Relaxed structures: Fm-3m SrO(100) on P21/c TaON(100)

2 cells of SrO(100) on 1 of TaON(100), with [010] along [010]; the film is strained by +0.5% and −2.3% in the plane and +0.7% along its normal. The learned potential PET-MAD placed the film on the substrate, for up to three pairs of terminations. DFT then relaxed up to 6 Å on each side of the interface, with the rest of the substrate held and the rest of the film rigid, and the same atoms of each slab alone.

The interface (16 N, 30 O, 14 Sr and 16 Ta atoms), relaxed in r2SCAN+rVV10:
76
Lattice="5.0313 0 0 0 5.1739 0 0 0 50.4" pbc="T T F"
O 1.169 0.209 6.965
O 1.349 2.797 6.964
Ta 2.157 1.401 8.107
Ta 0.357 3.987 8.11
N 3.767 0.172 8.697
N 3.779 2.757 8.7
N 1.295 0.059 9.451
N 1.22 2.645 9.452
Ta 4.754 1.399 10.066
Ta 2.793 3.986 10.064
O 3.395 2.288 11.192
O 4.152 4.875 11.191
O 0.858 1.373 11.845
O 1.659 3.96 11.844
Ta 2.291 2.242 12.949
Ta 0.225 4.829 12.949
N 3.742 0.995 13.68
N 3.805 3.582 13.68
N 1.29 0.886 14.239
N 1.226 3.473 14.239
Ta 4.807 2.226 14.971
Ta 2.74 4.813 14.971
O 4.168 0.496 16.095
O 3.379 3.083 16.095
O 0.864 2.208 16.713
O 1.652 4.795 16.713
Ta 0.225 0.478 17.837
Ta 2.291 3.065 17.837
N 3.742 1.818 18.568
N 3.805 4.405 18.568
N 1.29 1.709 19.127
N 1.226 4.296 19.127
Ta 2.74 0.463 19.858
Ta 4.807 3.049 19.858
O 4.181 1.317 20.969
O 3.366 3.904 20.969
O 1.644 0.439 21.619
O 0.871 3.026 21.619
Ta 0.25 1.309 22.735
Ta 2.266 3.896 22.735
N 3.808 0.054 23.354
N 3.738 2.64 23.354
N 1.269 2.558 24.111
N 1.246 5.145 24.11
Ta 2.828 1.331 24.708
Ta 4.719 3.918 24.707
O 3.877 2.498 25.804
O 3.671 5.085 25.805
Sr 4.982 1.25 27.676
O 2.337 1.3 27.704
Sr 2.563 3.837 27.675
O 0.176 3.887 27.711
Sr 2.491 1.269 30.227
O 4.995 1.273 30.232
Sr 0.023 3.856 30.228
O 2.55 3.86 30.231
O 2.515 1.272 32.808
Sr 5.03 1.272 32.808
Sr 2.515 3.859 32.808
O 5.03 3.859 32.808
Sr 2.515 1.272 35.401
O 5.03 1.272 35.401
O 2.515 3.859 35.401
Sr 5.03 3.859 35.401
O 2.515 1.272 37.995
Sr 5.03 1.272 37.995
Sr 2.515 3.859 37.995
O 5.03 3.859 37.995
Sr 2.514 1.273 40.587
O 5.029 1.27 40.584
O 2.513 3.857 40.584
Sr 5.03 3.86 40.587
O 2.513 1.264 43.078
O 5.029 3.851 43.078
Sr 5.029 1.27 43.154
Sr 2.514 3.857 43.154

The strained slab of Fm-3m SrO(100) alone (14 O and 14 Sr atoms), relaxed in r2SCAN+rVV10:
28
Lattice="5.0313 0 0 0 5.1739 0 0 0 28.8" pbc="T T F"
O 2.512 1.278 6.727
Sr 5.027 1.28 6.666
Sr 2.512 3.867 6.666
O 5.028 3.865 6.727
Sr 2.512 1.28 9.225
O 5.028 1.28 9.199
O 2.512 3.867 9.199
Sr 5.028 3.868 9.225
O 2.513 1.281 11.807
Sr 5.028 1.281 11.807
Sr 2.513 3.868 11.807
O 5.028 3.868 11.807
Sr 2.513 1.281 14.4
O 5.028 1.281 14.4
O 2.513 3.868 14.4
Sr 5.028 3.868 14.4
O 2.513 1.281 16.993
Sr 5.028 1.281 16.993
Sr 2.513 3.868 16.993
O 5.028 3.868 16.993
Sr 2.512 1.282 19.586
O 5.027 1.279 19.583
O 2.511 3.866 19.583
Sr 5.028 3.869 19.586
O 2.511 1.273 22.077
O 5.027 3.86 22.077
Sr 5.027 1.279 22.152
Sr 2.512 3.866 22.152
